Relaxed structures from a DFT study of a free-standing (110) film of 4 cation layers cut from rutile (P42/mnm) SnO2; in-plane lattice relaxed, with areas as cut, bare

They can include metastable forms, forms that only their symmetry keeps from distorting, and reference structures, such as a clean host or a free molecule. Many lattices were held, and may come from another functional. Learned potentials proposed many of the starting structures, and made any amorphous part.

A film (16 O and 8 Sn atoms), relaxed in r2SCAN+rVV10 with the lattice free:
24
Lattice="3.1561 -0.0002 0 -0.0003 6.7674 0 0 0 27" pbc="T T F"
O 0.002 3.362 7.023
Sn 1.58 3.364 8.204
O 1.58 1.239 8.313
O 1.58 5.49 8.318
Sn 0.002 6.749 8.602
O 0.002 3.366 9.659
O 0.002 6.761 10.592
Sn 0.002 3.377 11.684
O 1.58 2.048 11.798
O 1.58 4.707 11.788
Sn 1.58 6.761 11.942
O 0.002 6.76 13.222
O 0.002 3.389 13.778
Sn 1.58 3.388 15.058
O 1.58 1.333 15.202
O 1.58 5.442 15.212
Sn 0.002 0.004 15.316
O 0.002 3.388 16.408
O 0.002 0.015 17.341
Sn 0.002 3.399 18.398
O 1.58 2.141 18.687
O 1.58 4.659 18.682
Sn 1.58 0.017 18.796
O 0.002 0.019 19.977
